Relaxed point defects in TeHf2N2 (Immm)

Each is one defect in a periodic cell, named by the atoms that it adds and removes. Nearby atoms may have rearranged, and its site needn't be the most stable one. Unless it was free, the lattice is the bulk crystal's, which may come from another functional.

One N vacancy (Hf48N47Te24, charge -1), loosely relaxed in r2SCAN:
119
Lattice="-7.9788 7.6519 0 7.9788 7.6519 0 -1.9947 1.913 -18.8159" pbc="T T T"
Hf -1.995 3.825 -16.53
Hf -5.984 7.643 -16.522
Hf -1.998 7.642 -16.524
Hf 1.995 7.66 -16.523
Hf -5.986 11.478 -16.525
Hf -1.996 11.478 -16.525
Hf 1.992 11.478 -16.53
Hf -1.998 15.312 -16.523
N -0.001 3.826 -15.868
N -3.991 7.65 -15.861
N -0.001 7.651 -15.868
N 3.988 7.65 -15.86
N -3.991 11.478 -15.874
N -0.002 11.478 -15.87
N 3.988 11.476 -15.868
N -0.002 15.303 -15.867
N -1.996 1.915 -15.484
N -1.996 5.735 -15.485
N 1.993 5.737 -15.491
N -5.985 9.567 -15.492
N -1.997 9.566 -15.493
N 1.993 9.566 -15.484
N -1.997 13.388 -15.49
N 1.993 13.386 -15.484
Hf -3.991 5.734 -14.844
Hf -0.001 5.739 -14.847
Hf -7.979 9.564 -14.847
Hf -3.991 9.564 -14.847
Hf -0.003 9.564 -14.848
Hf 3.988 9.568 -14.844
Hf -3.992 13.39 -14.846
Hf -0.003 13.39 -14.847
Te -0.008 3.822 -12.54
Te -3.995 7.651 -12.542
Te -0.001 7.653 -12.544
Te 3.989 7.652 -12.539
Te -3.996 11.474 -12.545
Te -0.002 11.476 -12.543
Te 3.986 11.474 -12.537
Te -0.004 15.305 -12.54
Hf -1.996 3.823 -10.266
Hf -5.99 7.655 -10.268
Hf -1.996 7.654 -10.272
Hf 1.998 7.656 -10.269
Hf -5.991 11.473 -10.269
Hf -1.996 11.474 -10.272
Hf 1.998 11.473 -10.268
Hf -1.995 15.305 -10.267
N -5.985 5.738 -9.505
N -1.995 5.738 -9.517
N 1.993 5.738 -9.507
N -5.988 9.564 -9.485
N -1.995 9.564 -9.494
N 1.996 9.564 -9.486
N 5.983 9.564 -9.48
N -1.996 13.39 -9.518
N -0.002 3.822 -9.308
N -7.98 7.654 -9.309
N -3.994 7.656 -9.322
N 0.003 7.656 -9.322
N 3.988 7.655 -9.31
N -3.995 11.472 -9.324
N 0.003 11.472 -9.321
N 3.988 11.475 -9.309
Hf -0.012 1.912 -8.52
Hf -3.992 5.744 -8.543
Hf 0.001 5.743 -8.544
Hf 3.988 5.734 -8.546
Hf -3.991 9.564 -8.533
Hf 0 9.564 -8.533
Hf 3.998 9.564 -8.521
Hf 0 13.386 -8.544
Te 2 5.725 -6.268
Te -1.994 5.798 -6.317
Te -5.986 9.581 -6.256
Te -1.993 9.564 -6.272
Te 1.994 9.582 -6.256
Te -1.997 13.336 -6.316
Te 2.001 13.377 -6.266
Te 5.987 9.559 -6.221
Hf -1.995 3.961 -4.002
Hf 5.984 7.516 -4.001
Hf -1.994 7.691 -3.958
Hf -1.994 11.44 -3.958
Hf 1.965 3.811 -3.942
Hf -6.013 7.668 -3.943
Hf 2.026 7.668 -3.944
Hf 2.026 11.464 -3.941
N -3.943 3.812 -3.344
N -0.046 3.811 -3.347
N -3.998 7.669 -3.334
N 0.011 7.668 -3.334
N 4.034 7.667 -3.346
N -3.999 11.462 -3.335
N 0.011 11.462 -3.334
N -0.045 15.319 -3.345
N -1.994 5.783 -2.965
N -1.994 13.346 -2.964
N -5.984 5.74 -2.945
N 1.995 5.739 -2.947
N -6.028 9.565 -2.89
N -1.993 9.565 -2.92
N 2.041 9.565 -2.891
Hf -0.046 1.913 -2.331
Hf 3.989 5.711 -2.322
Hf -3.99 5.768 -2.321
Hf 0.002 5.768 -2.32
Hf -4.01 9.565 -2.307
Hf 0.023 9.565 -2.306
Hf 4.039 9.565 -2.334
Hf 0.002 13.362 -2.319
Te -3.991 3.829 -0.003
Te -0.004 3.827 -0.005
Te 3.987 3.833 -0.001
Te -3.988 7.645 -0.001
Te 0.005 7.647 -0.001
Te 3.994 7.647 -0.002
Te -7.978 7.651 -0.001
Te -0.003 11.481 -0.001

One Te vacancy (Hf48N48Te23, charge +1, atomic moments summing to 0.4 μB), loosely relaxed in r2SCAN:
119
Lattice="-7.9788 7.6519 0 7.9788 7.6519 0 -1.9947 1.913 -18.8159" pbc="T T T"
Hf -1.995 3.9 -16.503
Hf -6.012 7.649 -16.522
Hf 2.022 7.648 -16.523
Hf -1.995 7.663 -16.503
Hf -6.011 11.483 -16.522
Hf -1.995 11.468 -16.503
Hf 2.022 11.484 -16.523
Hf -1.995 15.232 -16.503
N -4.003 7.662 -15.89
N 0.013 7.663 -15.89
N -4.003 11.469 -15.889
N 0.013 11.469 -15.89
N -3.979 3.855 -15.845
N -0.01 3.854 -15.844
N 3.999 7.625 -15.845
N -0.011 15.277 -15.844
N -1.994 1.914 -15.643
N -5.985 5.74 -15.487
N 1.994 5.74 -15.487
N -1.995 5.764 -15.466
N -6.01 9.566 -15.507
N -1.995 9.566 -15.485
N 2.02 9.566 -15.508
N -1.995 13.367 -15.466
Hf -8.004 9.566 -14.863
Hf -4.011 9.565 -14.852
Hf 0.022 9.566 -14.85
Hf 4.014 9.566 -14.866
Hf -4.003 5.76 -14.821
Hf 0.013 5.76 -14.822
Hf -4.003 13.371 -14.821
Hf 0.013 13.371 -14.823
Te -0.009 3.834 -12.55
Te 3.987 11.473 -12.55
Te -0.003 15.286 -12.55
Te 0.008 7.646 -12.545
Te -3.995 7.664 -12.546
Te 3.99 7.654 -12.55
Te -4.002 11.457 -12.545
Te 0.004 11.482 -12.544
Hf -1.995 3.827 -10.275
Hf -5.989 7.654 -10.276
Hf -1.995 7.654 -10.275
Hf 2.001 7.654 -10.275
Hf -5.987 11.478 -10.274
Hf -1.995 11.475 -10.273
Hf 2 11.475 -10.274
Hf -1.992 15.304 -10.275
N -1.993 1.914 -9.502
N -5.984 5.739 -9.507
N -1.994 5.741 -9.502
N 1.997 5.74 -9.503
N -5.985 9.566 -9.501
N -1.994 9.564 -9.499
N 1.998 9.564 -9.498
N -1.993 13.389 -9.505
N -3.988 3.826 -9.316
N 0 3.827 -9.318
N -7.978 7.651 -9.319
N -3.991 7.653 -9.324
N 0.002 7.652 -9.324
N 3.992 7.651 -9.321
N -3.989 11.476 -9.319
N 0.001 11.476 -9.32
Hf -0.001 1.913 -8.546
Hf -3.993 5.742 -8.549
Hf 0.002 5.741 -8.549
Hf 3.995 5.739 -8.549
Hf -3.994 9.563 -8.547
Hf 0.003 9.563 -8.549
Hf 3.996 9.563 -8.546
Hf 0.002 13.39 -8.547
Te -1.989 1.931 -6.27
Te -5.984 5.739 -6.275
Te -1.996 5.745 -6.28
Te 2.01 5.765 -6.28
Te 2.004 9.546 -6.278
Te -5.985 9.564 -6.272
Te -1.999 9.562 -6.279
Te -1.988 13.376 -6.272
Hf -2.006 3.847 -3.999
Hf 2.011 3.847 -4.001
Hf -6.007 7.652 -3.957
Hf -2.014 7.651 -3.973
Hf 2.019 7.651 -3.971
Hf 6.012 7.651 -3.958
Hf -2.006 11.457 -4
Hf 2.011 11.457 -4.002
N 0.003 3.85 -3.356
N 0.002 11.453 -3.358
N -3.987 3.826 -3.335
N -4.013 7.652 -3.315
N 0.002 7.652 -3.339
N 4.017 7.652 -3.315
N -3.987 11.478 -3.335
N -7.976 7.652 -3.178
N -1.982 1.94 -2.976
N -5.991 9.592 -2.978
N -1.982 13.363 -2.977
N 1.986 13.362 -2.979
N -2.005 5.748 -2.933
N 2.01 5.748 -2.933
N -2.005 9.555 -2.934
N 2.01 9.555 -2.934
Hf 0.003 1.986 -2.319
Hf -4.014 5.734 -2.301
Hf 0.002 5.749 -2.319
Hf 4.019 5.734 -2.3
Hf -4.014 9.569 -2.299
Hf 0.002 9.554 -2.32
Hf 4.019 9.569 -2.3
Hf 0.003 13.317 -2.319
Te 0.009 3.686 -0.001
Te -3.983 3.832 0
Te -4.607 7.649 -0.003
Te -0.001 7.653 -0.001
Te 4.596 7.652 -0.003
Te -3.981 11.478 0.001
Te 0.009 11.619 0

One Hf vacancy (Hf47N48Te24, charge -4), relaxed in r2SCAN:
119
Lattice="-7.9788 7.6519 0 7.9788 7.6519 0 -1.9947 1.913 -18.8159" pbc="T T T"
Te 1.467 5.728 -18.775
Te -2.459 5.843 -18.764
Te -9.505 9.461 -18.761
Te -5.465 9.573 -18.765
Te -1.459 9.625 -18.772
Te 2.527 9.575 -18.774
Te -2.527 13.327 -18.771
Te 1.478 13.381 -18.765
Hf -1.995 3.826 -16.605
Hf -2.017 7.622 -16.554
Hf -1.973 15.333 -16.554
Hf -5.984 7.652 -16.531
Hf 1.994 7.652 -16.545
Hf -5.98 11.48 -16.54
Hf -1.995 11.477 -16.532
Hf 1.99 11.476 -16.539
N -3.984 3.821 -15.873
N -0.006 3.831 -15.874
N -0.004 7.649 -15.863
N 3.992 7.655 -15.864
N -7.97 7.649 -15.827
N -3.999 7.655 -15.826
N -3.996 11.48 -15.841
N 0.005 11.476 -15.84
N -1.995 1.917 -15.491
N -1.996 5.734 -15.491
N 1.998 5.743 -15.492
N -5.991 9.572 -15.485
N -2.004 9.572 -15.473
N 1.989 9.561 -15.49
N -1.987 13.382 -15.473
N 2 13.384 -15.485
Hf -3.989 5.726 -14.856
Hf -0.007 5.74 -14.867
Hf -7.98 9.578 -14.858
Hf -0.01 9.556 -14.859
Hf 3.995 9.564 -14.868
Hf -3.981 13.399 -14.859
Hf -3.984 9.569 -14.844
Hf -0.007 13.387 -14.844
Te -0.001 3.821 -12.546
Te -3.991 7.649 -12.53
Te -7.978 7.661 -12.531
Te -0.004 7.655 -12.538
Te 3.987 7.66 -12.54
Te -3.987 11.481 -12.531
Te -0.003 11.468 -12.528
Te 3.983 11.464 -12.543
Hf -1.995 3.831 -10.276
Hf -5.984 7.649 -10.269
Hf -1.997 7.653 -10.266
Hf 1.993 7.652 -10.269
Hf -5.982 11.484 -10.273
Hf -1.994 11.479 -10.263
Hf 1.991 11.478 -10.266
Hf -1.992 15.301 -10.271
N -1.993 1.915 -9.533
N -1.994 5.741 -9.516
N 1.993 5.743 -9.514
N -5.985 9.568 -9.53
N -1.995 9.566 -9.506
N 1.994 9.565 -9.51
N -1.992 13.39 -9.511
N 1.992 13.389 -9.512
N -3.987 3.826 -9.318
N -0.001 3.834 -9.319
N -3.992 7.653 -9.308
N 0 7.655 -9.309
N 3.991 7.653 -9.316
N -3.992 11.48 -9.31
N 0 11.476 -9.302
N 0 15.3 -9.309
Hf 0 1.916 -8.549
Hf -3.989 5.738 -8.528
Hf -0.002 5.744 -8.526
Hf 3.989 5.742 -8.527
Hf -3.991 9.566 -8.532
Hf 0 9.564 -8.521
Hf 3.991 9.566 -8.536
Hf 0.001 13.389 -8.52
Te -1.976 1.919 -6.327
Te -5.969 5.738 -6.297
Te -2.009 5.738 -6.301
Te 2.007 5.749 -6.299
Te -6.005 9.571 -6.325
Te -2.001 9.575 -6.287
Te 2.005 9.565 -6.289
Te -2.011 13.377 -6.296
Hf -1.954 3.743 -3.938
Hf 1.948 3.754 -3.936
Hf -2.009 7.629 -3.933
Hf 2.004 7.622 -3.929
Hf -6.025 7.735 -3.936
Hf 6.031 7.724 -3.936
Hf -2.003 11.508 -3.928
Hf 2.009 11.502 -3.933
N -0.002 4.068 -3.556
N 0.002 15.062 -3.555
N -4.001 3.848 -3.28
N -3.977 7.631 -3.28
N 3.971 7.627 -3.281
N -0.005 7.654 -3.321
N -3.97 11.502 -3.283
N 0.006 11.476 -3.321
N -5.88 9.57 -3.052
N 5.88 9.561 -3.054
N -1.989 9.567 -2.972
N 1.991 9.564 -2.972
N -5.958 5.725 -2.926
N 2.014 5.748 -2.916
N -2.02 5.754 -2.928
N -2.013 13.381 -2.915
Hf -3.988 5.739 -2.279
Hf -0.009 5.679 -2.347
Hf 3.99 5.739 -2.275
Hf -4.015 9.574 -2.301
Hf 0.001 9.565 -2.312
Hf 4.016 9.556 -2.301
Hf 0.01 13.451 -2.346

One interstitial N atom (Hf48N49Te24, charge +1), loosely relaxed in r2SCAN:
121
Lattice="-7.9788 7.6519 0 7.9788 7.6519 0 -1.9947 1.913 -18.8159" pbc="T T T"
Te -5.635 5.777 -18.814
Te -5.544 13.421 -18.814
Hf -1.98 11.464 -16.733
Hf -2.042 7.648 -16.488
Hf 1.987 7.64 -16.505
Hf 1.97 11.415 -16.486
Hf -5.995 11.479 -16.535
Hf -2.024 3.815 -16.444
Hf -6.005 7.702 -16.437
Hf -1.976 15.378 -16.439
N -3.976 11.469 -15.953
N -0.007 3.831 -15.863
N -0.017 7.62 -15.882
N -0.033 11.455 -15.907
N -4.022 7.632 -15.8
N 3.984 7.668 -15.841
N 3.955 11.453 -15.834
N -7.976 7.694 -15.748
N -1.995 13.383 -15.664
N -2.004 9.54 -15.56
N -2.025 5.701 -15.45
N 2.001 5.726 -15.504
N 1.968 9.546 -15.472
N -5.977 9.598 -15.471
N 1.952 13.37 -15.5
N -2.001 1.937 -15.399
Hf -0.046 9.553 -14.853
Hf -3.963 13.359 -14.9
Hf -0.032 13.354 -14.854
Hf -4.03 5.724 -14.806
Hf -0.006 5.735 -14.838
Hf -7.972 9.603 -14.77
Hf -3.97 9.611 -14.848
Hf 3.957 9.551 -14.789
Te -3.99 11.491 -12.579
Te -0.024 11.46 -12.569
Te -0.009 3.845 -12.52
Te 3.973 7.604 -12.543
Te -4.004 7.663 -12.535
Te -0.022 7.653 -12.548
Te 3.964 11.471 -12.522
Te -0.022 15.276 -12.526
Hf -2.015 3.824 -10.267
Hf -6.001 7.647 -10.275
Hf 1.98 7.645 -10.269
Hf -2.017 7.651 -10.27
Hf -6.004 11.479 -10.276
Hf -2.007 11.471 -10.281
Hf 1.982 11.468 -10.272
Hf -2.008 15.295 -10.273
N -2.013 5.738 -9.504
N 1.978 5.735 -9.495
N -6.001 9.565 -9.508
N -2.011 9.563 -9.486
N 1.98 9.557 -9.486
N 5.967 9.559 -9.505
N -2.01 13.38 -9.506
N 1.979 13.383 -9.515
N -0.017 3.825 -9.318
N 3.974 7.643 -9.312
N -4.008 7.652 -9.309
N -0.017 7.65 -9.315
N -4.006 11.474 -9.34
N -0.015 11.467 -9.332
N 3.972 11.471 -9.312
N -0.015 15.298 -9.309
Hf -0.018 1.909 -8.553
Hf -4.009 9.566 -8.551
Hf -0.012 13.381 -8.552
Hf -4.01 5.735 -8.546
Hf -0.022 5.737 -8.543
Hf 3.978 5.73 -8.547
Hf -0.014 9.56 -8.54
Hf 3.976 9.557 -8.544
Te 1.978 5.747 -6.268
Te -2.012 5.767 -6.283
Te 5.959 9.549 -6.299
Te -5.99 9.583 -6.303
Te -2.009 13.36 -6.276
Te 1.971 13.368 -6.299
Te 1.97 9.544 -6.247
Te -1.996 9.56 -6.244
Hf -5.976 7.688 -4.051
Hf -2.034 3.81 -4.013
Hf 1.989 3.822 -3.98
Hf 1.95 7.64 -3.963
Hf 5.952 7.638 -4.029
Hf -1.976 7.696 -3.969
Hf 1.965 11.44 -3.963
Hf -1.968 11.444 -3.919
N -0.029 3.788 -3.367
N -7.984 7.675 -3.421
N -0.009 7.627 -3.258
N 3.963 7.633 -3.345
N -3.983 7.684 -3.349
N -3.983 11.464 -3.312
N 3.949 11.457 -3.315
N 0.001 11.469 -3.154
N -5.98 5.78 -3.072
N -2.026 5.718 -3.018
N 5.951 9.539 -2.984
N -5.99 9.568 -2.958
N -1.998 13.406 -2.977
N 1.979 5.706 -2.934
N 1.963 9.541 -2.91
N -1.981 9.554 -2.865
Hf -0.027 1.9 -2.375
Hf -4.009 5.789 -2.38
Hf 0.021 13.464 -2.379
Hf -0.047 5.735 -2.328
Hf 3.983 5.727 -2.311
Hf 3.966 9.501 -2.331
Hf -4 9.563 -2.283
Hf 0.015 9.55 -2.085
Te -0.138 3.635 -0.001
Te -0.715 7.296 -0.001
Te 7.426 7.466 -0.003
Te -4.587 7.613 -0.002
Te 3.439 7.696 -0.001
N 0.316 10.179 -0.002
Te 1.225 11.975 0

One interstitial N atom (Hf48N49Te24, charge -1), loosely relaxed in r2SCAN:
121
Lattice="-7.9788 7.6519 0 7.9788 7.6519 0 -1.9947 1.913 -18.8159" pbc="T T T"
Te 2.645 9.567 -18.775
N -1.928 9.568 -17.574
Hf -1.997 3.864 -16.539
Hf -5.983 7.656 -16.517
Hf 1.999 7.666 -16.511
Hf -5.983 11.475 -16.518
Hf 1.998 11.468 -16.51
Hf -1.997 15.268 -16.539
Hf -2.012 7.888 -16.371
Hf -2.011 11.245 -16.368
N -3.987 3.835 -15.859
N -0.006 3.837 -15.872
N 3.992 7.646 -15.86
N -0.006 15.295 -15.87
N -4.026 7.693 -15.759
N 0.016 7.696 -15.79
N -4.026 11.438 -15.759
N 0.017 11.438 -15.787
N -5.983 5.739 -15.512
N -1.998 5.731 -15.472
N 1.996 5.741 -15.514
N -6.036 9.565 -15.501
N 2.024 9.566 -15.468
N 5.977 9.566 -15.541
N -1.997 13.403 -15.47
N -2.026 9.565 -15.027
Hf -0.019 5.75 -14.853
Hf -8.011 9.566 -14.86
Hf 4.014 9.566 -14.851
Hf -3.982 5.744 -14.837
Hf -3.982 13.388 -14.839
Hf -0.018 13.383 -14.85
Hf -4.093 9.566 -14.689
Hf 0.073 9.567 -14.714
Te -0.02 3.807 -12.546
Te -4.038 7.615 -12.471
Te -0.006 7.618 -12.488
Te 3.974 7.658 -12.541
Te -4.029 11.515 -12.472
Te -0.004 11.512 -12.48
Te 3.97 11.47 -12.54
Te -0.022 15.315 -12.54
Hf -2.021 3.822 -10.284
Hf -6.011 7.648 -10.255
Hf 1.965 7.648 -10.274
Hf -2.022 7.651 -10.26
Hf -6.01 11.474 -10.264
Hf -2.022 11.482 -10.252
Hf 1.966 11.486 -10.264
Hf -2.02 15.301 -10.277
N -2.022 5.733 -9.511
N 1.966 5.736 -9.507
N -6.012 9.562 -9.488
N -2.022 9.565 -9.497
N 1.965 9.566 -9.517
N 5.958 9.562 -9.507
N -2.021 13.396 -9.487
N 1.965 13.392 -9.478
N -0.03 3.819 -9.318
N -4.014 7.649 -9.288
N -0.027 7.649 -9.299
N 3.963 7.651 -9.323
N -4.017 11.477 -9.288
N -0.027 11.483 -9.288
N 3.966 11.477 -9.321
N -0.031 15.303 -9.308
Hf -0.029 5.732 -8.551
Hf 3.959 9.564 -8.559
Hf -0.032 1.911 -8.544
Hf -4.01 5.733 -8.54
Hf 3.956 5.742 -8.543
Hf -4.015 9.563 -8.531
Hf -0.024 9.565 -8.544
Hf -0.03 13.395 -8.529
Te -2.039 5.731 -6.309
Te 1.963 5.717 -6.32
Te -6.027 9.532 -6.277
Te 5.934 9.526 -6.285
Te -2.029 9.567 -6.302
Te 1.978 9.588 -6.323
Te -2.042 13.427 -6.271
Te 1.968 13.41 -6.275
Hf 1.967 7.651 -4.059
Hf -2.058 3.795 -4
Hf 1.963 3.791 -4.003
Hf -2.051 7.652 -4.03
Hf -2.058 11.506 -3.994
Hf 1.963 11.512 -4.003
Hf -6.033 7.651 -3.944
Hf 5.932 7.651 -3.94
N -0.041 7.652 -3.467
N -0.045 3.775 -3.391
N -0.044 11.527 -3.388
N -4.034 7.652 -3.31
N 3.923 7.651 -3.296
N -4.031 11.474 -3.316
N 3.948 11.48 -3.318
N -0.056 15.303 -3.303
N 1.958 5.717 -3.068
N 1.958 9.585 -3.07
N -2.048 5.729 -3.034
N -2.047 9.572 -3.028
N -6.017 9.56 -2.937
N 5.921 9.562 -2.937
N -2.057 13.394 -2.933
N 1.962 13.394 -2.936
Hf -0.048 5.712 -2.415
Hf -0.046 9.59 -2.413
Hf -0.046 1.929 -2.278
Hf -4.011 5.746 -2.284
Hf 3.919 5.732 -2.288
Hf -4.012 9.557 -2.282
Hf 3.919 9.57 -2.29
Hf -0.045 13.374 -2.276
Te 0.883 7.651 -0.539
Te 3.522 3.833 0
Te -0.431 3.924 -0.017
Te -7.391 7.654 -0.008
Te -3.285 7.653 -0.019
Te -0.431 11.383 -0.015
Te 3.525 11.477 -0.003

One interstitial N atom (Hf48N49Te24, charge -3), loosely relaxed in r2SCAN:
121
Lattice="-7.9788 7.6519 0 7.9788 7.6519 0 -1.9947 1.913 -18.8159" pbc="T T T"
Te -6.493 9.549 -18.81
Hf -1.997 3.816 -16.535
Hf 1.995 7.641 -16.519
Hf -5.986 7.664 -16.518
Hf -1.994 7.654 -16.538
Hf -5.987 11.465 -16.518
Hf -1.995 11.467 -16.543
Hf 1.995 11.484 -16.523
Hf -1.998 15.312 -16.537
N -0.003 3.819 -15.889
N -7.983 7.656 -15.891
N -3.989 7.657 -15.894
N -0.003 7.659 -15.884
N 3.991 7.66 -15.881
N -3.989 11.469 -15.895
N -0.004 11.468 -15.89
N 3.991 11.468 -15.882
N -2.001 5.738 -15.562
N -2.001 13.388 -15.572
N -1.991 1.912 -15.514
N 1.989 5.737 -15.522
N -5.982 9.563 -15.49
N -1.993 9.565 -15.52
N 1.997 9.564 -15.514
N 1.988 13.387 -15.526
Hf -0.017 5.72 -14.853
Hf -3.978 5.756 -14.854
Hf 0 9.564 -14.852
Hf -3.975 13.369 -14.857
Hf -0.017 13.404 -14.858
Hf -7.991 9.563 -14.807
Hf -3.978 9.563 -14.812
Hf 3.985 9.563 -14.848
Te -0.175 3.913 -12.631
Te -3.829 7.562 -12.633
Te 0.038 7.661 -12.574
Te 3.94 7.66 -12.572
Te 0.044 11.458 -12.578
Te 3.938 11.453 -12.57
Te -3.831 11.567 -12.635
Te -0.176 15.214 -12.632
N -5.993 9.566 -11.535
Hf -2.03 3.819 -10.281
Hf 1.987 7.598 -10.295
Hf -1.974 7.66 -10.284
Hf -5.991 8.022 -10.341
Hf -5.992 11.109 -10.337
Hf -1.975 11.47 -10.283
Hf 1.988 11.533 -10.296
Hf -2.03 15.31 -10.282
N 1.987 5.666 -9.568
N -5.991 5.811 -9.566
N 1.989 9.566 -9.577
N -2 5.74 -9.535
N -1.896 9.565 -9.5
N 5.872 9.565 -9.5
N -2.003 13.39 -9.536
N -8.052 7.735 -9.351
N -3.931 7.736 -9.353
N -3.932 11.392 -9.35
N -0.073 3.741 -9.348
N 0.034 7.62 -9.312
N 3.942 7.619 -9.311
N 0.032 11.51 -9.315
N 3.944 11.51 -9.313
N -5.992 9.564 -8.902
Hf 0.058 5.672 -8.63
Hf 3.913 5.671 -8.63
Hf -4.066 5.806 -8.631
Hf 0.038 9.565 -8.601
Hf 3.937 9.564 -8.601
Hf 0.062 13.457 -8.631
Hf -0.065 1.912 -8.425
Hf -3.94 9.563 -8.426
Te -1.998 5.736 -6.286
Te 1.981 5.697 -6.289
Te -5.983 5.78 -6.29
Te 1.993 9.558 -6.283
Te -1.997 13.385 -6.288
Te -1.93 9.573 -6.247
Te 5.908 9.56 -6.248
Te -5.982 9.56 -6.08
Hf -1.992 3.834 -3.986
Hf -1.992 7.639 -3.985
Hf 1.999 7.644 -3.996
Hf 5.988 7.638 -3.985
Hf -1.992 11.488 -3.986
Hf 2 11.48 -3.998
Hf 1.999 3.79 -3.923
Hf -5.978 7.682 -3.92
N -0.009 3.819 -3.296
N 0.009 7.648 -3.332
N 3.997 7.646 -3.328
N -7.977 7.655 -3.294
N -3.972 7.654 -3.285
N -3.983 11.471 -3.291
N 0.001 11.48 -3.337
N 3.988 11.477 -3.328
N -1.991 5.736 -2.953
N 1.999 5.749 -2.95
N -1.983 9.566 -2.959
N 2 9.563 -2.982
N 5.979 9.561 -2.958
N -1.991 13.388 -2.951
N 2.001 13.375 -2.949
N -5.979 9.562 -2.84
Hf -0.021 1.911 -2.261
Hf -3.986 5.729 -2.287
Hf 0.007 5.739 -2.293
Hf 3.991 5.742 -2.288
Hf -3.958 9.566 -2.256
Hf 0.006 9.565 -2.311
Hf 3.993 9.563 -2.305
Hf 0.008 13.379 -2.293
Te -3.455 3.81 -0.02
Te 0.539 3.844 -0.011
Te 7.461 7.647 -0.008
Te -0.504 7.662 -0.03
Te 3.481 7.652 -0.018
Te -3.446 11.482 -0.002
Te 0.537 11.475 -0.036

One interstitial N atom (Hf48N49Te24, charge -2, atomic moments summing to 0.7 μB), relaxed in r2SCAN:
121
Lattice="-7.9788 7.6519 0 7.9788 7.6519 0 -1.9947 1.913 -18.8159" pbc="T T T"
Te -6.5 9.546 -18.813
Hf -1.997 11.468 -16.55
Hf -2 3.817 -16.544
Hf 1.992 7.645 -16.53
Hf -5.988 7.662 -16.526
Hf -1.996 7.654 -16.546
Hf -5.989 11.466 -16.526
Hf 1.992 11.481 -16.532
Hf -2.001 15.31 -16.546
N -0.007 3.819 -15.892
N -3.99 7.655 -15.895
N -0.005 7.657 -15.886
N 3.987 7.658 -15.885
N -3.991 11.47 -15.896
N -0.005 11.469 -15.891
N 3.988 11.468 -15.884
N -0.007 15.307 -15.894
N -2.003 5.738 -15.555
N -2.004 13.388 -15.564
N 1.987 5.735 -15.521
N -5.984 9.562 -15.493
N -1.993 9.565 -15.526
N 1.995 9.563 -15.517
N 5.983 9.563 -15.522
N 1.986 13.389 -15.524
Hf -0.016 5.724 -14.862
Hf -3.982 5.752 -14.862
Hf -0.003 9.564 -14.857
Hf 3.983 9.563 -14.854
Hf -3.98 13.374 -14.865
Hf -0.017 13.401 -14.867
Hf -7.995 9.562 -14.826
Hf -3.98 9.563 -14.83
Te -0.119 3.898 -12.615
Te -3.877 7.587 -12.617
Te 0.025 7.649 -12.567
Te 3.955 7.652 -12.568
Te -3.878 11.54 -12.619
Te 0.024 11.479 -12.571
Te 3.956 11.468 -12.568
Te -0.118 15.226 -12.616
N -5.992 9.565 -11.39
Hf -2.019 3.82 -10.288
Hf 1.99 7.607 -10.301
Hf -1.979 7.657 -10.288
Hf -5.989 7.907 -10.275
Hf -5.989 11.223 -10.274
Hf -1.979 11.472 -10.289
Hf 1.991 11.521 -10.302
Hf -2.019 15.308 -10.288
N 1.99 5.682 -9.55
N -5.988 5.795 -9.551
N 1.991 9.564 -9.572
N -1.998 5.739 -9.537
N -1.914 9.565 -9.505
N 5.895 9.564 -9.505
N -1.999 13.39 -9.535
N -0.057 3.761 -9.334
N 0.028 7.626 -9.321
N 3.953 7.625 -9.321
N -8.035 7.715 -9.335
N -3.942 7.716 -9.335
N -3.942 11.412 -9.335
N 0.028 11.503 -9.323
N 3.954 11.503 -9.322
N -5.989 9.564 -8.948
Hf 0.04 5.694 -8.607
Hf 3.938 5.693 -8.607
Hf -4.04 5.783 -8.609
Hf 0.035 9.565 -8.598
Hf 3.946 9.564 -8.597
Hf 0.042 13.434 -8.608
Hf -0.074 1.912 -8.437
Hf -3.924 9.564 -8.437
Te -1.998 5.739 -6.293
Te 1.988 5.707 -6.294
Te -5.984 5.772 -6.294
Te -1.925 9.564 -6.256
Te 1.993 9.562 -6.291
Te 5.908 9.562 -6.256
Te -1.997 13.391 -6.292
Te -5.984 9.559 -6.117
Hf -1.992 3.832 -3.986
Hf -1.992 7.641 -3.984
Hf 1.998 7.646 -3.995
Hf 5.987 7.64 -3.984
Hf -1.992 11.486 -3.985
Hf 2.001 11.48 -3.997
Hf 2 3.797 -3.935
Hf -5.978 7.677 -3.934
N -0.007 3.821 -3.305
N 0.009 7.649 -3.333
N 3.997 7.648 -3.328
N -7.976 7.654 -3.303
N -3.973 7.653 -3.295
N -3.984 11.472 -3.298
N 0.001 11.479 -3.336
N 3.989 11.477 -3.328
N -1.991 5.736 -2.959
N 1.999 5.747 -2.956
N -1.984 9.565 -2.963
N 2 9.563 -2.982
N 5.981 9.562 -2.963
N -1.991 13.389 -2.957
N 2.001 13.378 -2.956
N -5.979 9.563 -2.866
Hf -0.015 1.912 -2.271
Hf -3.987 5.731 -2.29
Hf 0.007 5.739 -2.296
Hf 3.991 5.741 -2.29
Hf -3.964 9.565 -2.265
Hf 0.006 9.564 -2.309
Hf 3.993 9.563 -2.303
Hf 0.008 13.382 -2.296
Te -3.456 3.814 -0.017
Te 0.538 3.841 -0.013
Te 3.471 7.65 -0.019
Te 7.448 7.648 -0.013
Te -0.518 7.659 -0.03
Te -3.449 11.479 -0.004
Te 0.538 11.476 -0.034
